Relaxed structures: amorphous Si50B34Al16 oxide

A learned potential made each cell by melting and quenching, and DFT then relaxed it at 0 K.

A cell of the glass, with its volume free (Al6B12O63Si18), relaxed in r2SCAN+rVV10:
99
Lattice="11.0077 0 0 0 11.0077 0 0 0 11.0077" pbc="T T T"
O 9.012 6.414 0.096
Si 0.124 1.12 0.217
B 10.308 6.46 0.354
O 2.473 3.521 0.609
Al 3.05 1.604 0.709
O 2.197 8.475 0.799
O 4.061 10.89 1.011
O 1.479 0.899 1.067
Al 8.845 3.012 1.216
O 9.817 1.239 1.272
O 6.143 7.258 1.342
O 10.852 7.217 1.385
Al 3.806 9.239 1.385
O 4.549 2.015 1.547
B 5.031 0.769 1.613
O 2.123 5.974 1.672
Si 1.358 7.379 1.855
O 10.138 3.897 1.963
Si 2.385 4.385 2.015
O 6.192 0.291 2.133
O 7.59 2.572 2.303
B 9.762 1.164 2.709
B 11 3.233 2.754
O 4.431 8.547 2.781
O 3.757 4.377 2.855
Si 5.765 7.622 2.892
Si 7.246 1.192 3.026
O 1.267 3.687 2.956
O 8.725 0.462 3.237
O 1.5 8.189 3.202
O 10.616 2.004 3.36
O 5.45 6.238 3.637
O 6.897 8.386 3.774
Si 4.229 5.3 4.097
B 1.952 8.855 4.315
O 2.062 10.24 4.299
O 6.55 1.334 4.481
O 2.961 6.204 4.531
B 1.062 10.807 5.06
O 10.936 10.03 5.15
O 4.746 4.457 5.344
Si 7.313 8.348 5.352
O 8.187 3.114 5.53
O 2.211 8.215 5.478
B 2.51 6.877 5.65
O 1.224 0.999 5.667
O 7.883 6.873 5.705
O 8.477 9.418 5.75
Si 7.065 1.987 5.861
O 1.441 3.658 6.14
O 5.991 8.707 6.235
Si 10.023 9.298 6.263
O 10.267 7.689 6.437
O 9.708 5.07 6.481
Si 0.857 2.253 6.596
O 5.855 2.636 6.709
O 7.72 0.875 6.843
Si 9.147 3.578 6.763
O 2.371 6.299 6.847
Si 9.102 6.56 6.756
O 10.301 2.451 6.906
Si 5.031 4.011 6.862
Al 2.274 4.646 7.282
B 5.47 9.37 7.297
O 10.431 10.072 7.633
O 3.69 3.737 7.687
O 5.745 5.239 7.693
O 4.162 9.082 7.663
O 3.217 0.239 8.019
O 1.556 1.977 8.108
O 8.251 3.545 8.095
O 6.093 10.284 8.083
O 8.558 6.663 8.243
Si 7.268 0.358 8.312
B 3.318 9.922 8.303
B 2.609 1.272 8.641
O 1.582 4.657 9.005
B 5.776 5.192 9.067
O 6.75 1.607 9.2
Si 9.943 10.066 9.192
O 8.468 10.724 9.152
O 2.497 9.419 9.308
Si 7.439 3.07 9.408
O 6.223 4.095 9.716
O 2.239 6.785 9.735
B 1.288 5.797 9.767
Al 8.588 7.461 9.764
O 9.907 8.587 9.763
O 2.915 1.782 9.894
O 5.299 6.217 9.862
Al 1.66 3.163 9.978
O 7.02 8.183 10.061
Si 2.78 8.166 10.247
O 10.902 10.947 10.155
O 0.157 2.528 10.465
O 0.193 5.767 10.512
O 8.435 3.118 10.62
Si 5.836 7.433 10.771
O 4.353 8.326 10.828

A cell of the glass, with its volume free (Al6B12O63Si18), relaxed in r2SCAN+rVV10:
99
Lattice="11.1624 0 0 0 11.1624 0 0 0 11.1624" pbc="T T T"
Si 3.003 6.534 0.056
O 1.073 8.843 0.239
Si 9.413 10.014 0.779
O 11.156 3.837 0.916
O 1.629 6.345 0.88
O 4.134 7.193 0.997
O 2.064 11.043 1.149
O 5.501 4.08 1.239
Si 1.052 9.851 1.508
O 8.116 9.589 1.581
O 10.689 10.356 1.742
B 0.234 3.174 2.094
B 6.214 4.715 2.257
Al 1.041 5.649 2.318
Al 4.967 7.298 2.469
O 10.672 2.173 2.608
O 10.446 5.85 2.604
O 7.321 4.04 2.718
O 1.289 3.838 2.801
O 5.826 5.878 2.806
O 1.506 9.07 2.829
B 9.44 6.546 2.875
O 8.468 7.285 3.141
O 6.004 8.706 3.137
Al 7.785 8.943 3.114
O 5.913 1.916 3.57
O 3.051 2.338 3.559
O 1.741 6.515 3.642
O 3.796 8.117 3.651
Si 7.067 2.95 3.911
B 2.153 3.227 3.891
Si 2.132 8.031 3.876
O 4.329 10.795 3.917
Si 10.035 1.802 4.092
Al 4.402 1.379 4.217
O 8.496 2.229 4.164
Si 4.848 9.347 4.184
O 8.464 9.845 4.39
O 10.26 0.268 4.483
B 9.718 10.19 4.751
O 10.907 2.669 5.119
O 1.822 3.757 5.106
O 6.583 3.859 5.169
O 1.926 8.624 5.35
O 10.529 9.273 5.383
B 0.495 3.75 5.473
O 5.238 8.967 5.681
O 4.403 1.632 5.932
O 5.994 6.416 5.871
O 11.08 4.779 6.138
Si 6.816 5.034 6.234
O 8.429 5.32 6.279
Si 0.646 8.926 6.305
Si 5.565 7.749 6.705
Si 9.729 4.742 7.058
O 0.357 7.558 7.107
B 3.982 1.455 7.165
O 0.994 10.096 7.348
O 2.83 0.803 7.499
O 9.478 3.226 7.542
O 4.235 7.598 7.648
O 6.826 8.222 7.56
O 6.271 4.546 7.656
O 0.277 1.413 7.818
Si 1.429 0.293 8.081
O 4.761 2.002 8.231
O 10.035 5.705 8.314
O 9.33 8.266 8.252
Si 10.07 2.024 8.44
Al 4.958 3.801 8.416
O 3.327 4.363 8.428
Si 10.562 7.227 8.36
O 8.922 0.899 8.542
Si 7.828 8.437 8.792
B 4.181 7.194 8.96
O 7.599 9.911 9.355
O 5.29 6.559 9.47
B 2.646 4.542 9.575
O 1.585 0.017 9.675
O 1.286 4.264 9.656
O 0.21 7.439 9.732
Si 8.079 0.233 9.764
O 3.084 7.348 9.762
O 10.423 2.611 9.911
O 7.512 7.311 9.922
Al 5.212 1.62 9.952
B 6.509 6.405 10.05
O 6.785 1.055 10.149
O 5.414 3.412 10.126
Si 0.54 3.235 10.646
O 3.907 0.869 10.726
O 3.3 4.997 10.714
B 0.005 8.341 10.719
O 6.72 5.297 10.817
Si 2.343 0.714 10.946
O 9.123 0.126 11.003
O 9.891 8.744 11.019
B 5.844 4.276 11.118
O 1.631 2.158 11.151

A cell of the glass, with its volume free (Al6B12O63Si18), relaxed in r2SCAN+rVV10:
99
Lattice="11.029 0 0 0 11.029 0 0 0 11.029" pbc="T T T"
Si 5.3 5.453 0.121
Si 6.781 1.105 0.395
O 7.245 2.666 0.355
O 10.634 0.343 0.547
Si 9.17 7.622 0.477
O 8.03 0.135 0.724
O 7.565 7.647 0.706
Si 10.086 3.643 0.814
O 3.832 5.67 0.767
O 0.278 4.809 0.856
O 6.331 4.988 1.276
O 5.653 1.025 1.562
B 10.952 1.091 1.646
Si 7.331 3.758 1.556
O 8.843 4.305 1.634
O 10.612 2.414 1.711
B 3.369 6.587 1.663
O 9.864 7.498 1.923
O 4.161 7.649 2.082
O 2.125 6.399 2.187
Si 1.111 5.145 2.272
O 1.865 3.778 2.637
O 0.577 0.518 2.683
Si 5.61 1.916 2.946
O 4.343 2.928 2.935
O 6.909 2.944 2.897
B 4.83 7.634 3.271
O 11.011 5.59 3.352
Si 10.255 7.031 3.386
Si 2.928 3.141 3.68
O 5.462 8.793 3.728
O 4.875 6.481 3.985
O 2.495 1.658 4.142
O 0.192 8.117 4.061
Si 1.081 0.868 4.193
O 5.716 0.971 4.223
O 8.837 6.872 4.208
O 3.019 4.222 4.876
O 1.303 10.442 4.893
O 0.087 1.829 4.99
Si 6.159 9.127 5.138
O 9.779 9.963 5.136
Si 0.202 9.289 5.181
O 7.395 10.12 5.192
O 8.89 3.759 5.492
Al 5.464 6.066 5.521
Al 6.767 1.226 5.566
B 7.563 3.885 5.611
O 7.11 5.289 5.574
Si 8.071 6.674 5.574
O 8.534 0.99 5.7
O 6.659 7.59 5.717
Al 9.732 2.28 5.839
O 6.61 2.98 5.779
B 8.7 10.505 5.839
O 5.095 9.664 6.231
Si 2.872 4.947 6.312
O 1.736 6.129 6.316
O 0.568 8.531 6.565
O 4.317 5.596 6.668
O 9.012 6.901 6.824
O 6.036 0.646 7.208
O 2.434 3.8 7.343
Si 1.132 7.246 7.33
O 8.677 10.189 7.257
B 5.185 10.506 7.303
O 10.214 2.48 7.593
O 10.791 0.207 7.774
B 9.632 6.094 7.768
B 0.114 1.5 8.04
B 9.514 10.785 8.127
O 9.068 4.98 8.187
O 10.89 6.567 8.193
O 7.629 2.482 8.405
O 2.24 7.687 8.407
O 4.528 10.28 8.425
O 4.91 2.574 8.49
Si 6.263 1.704 8.568
O 1.244 1.883 8.653
Si 1.854 3.406 8.801
Al 9.097 3.351 8.759
O 0.802 4.461 9.306
O 9.103 0.056 9.394
B 4.42 3.425 9.443
O 3.117 3.353 9.819
B 2.236 7.798 9.81
O 6.181 0.823 9.938
Al 4.556 9.377 9.854
O 5.269 4.322 10.008
Al 0.215 5.877 10.117
O 9.716 3.238 10.36
O 5.759 6.831 10.444
O 3.152 8.626 10.381
O 9.644 6.447 10.539
O 1.387 7.067 10.538
O 6.058 9.144 10.628
O 9.571 9.075 10.914
Si 9.343 10.658 10.932
B 6.479 7.899 10.958
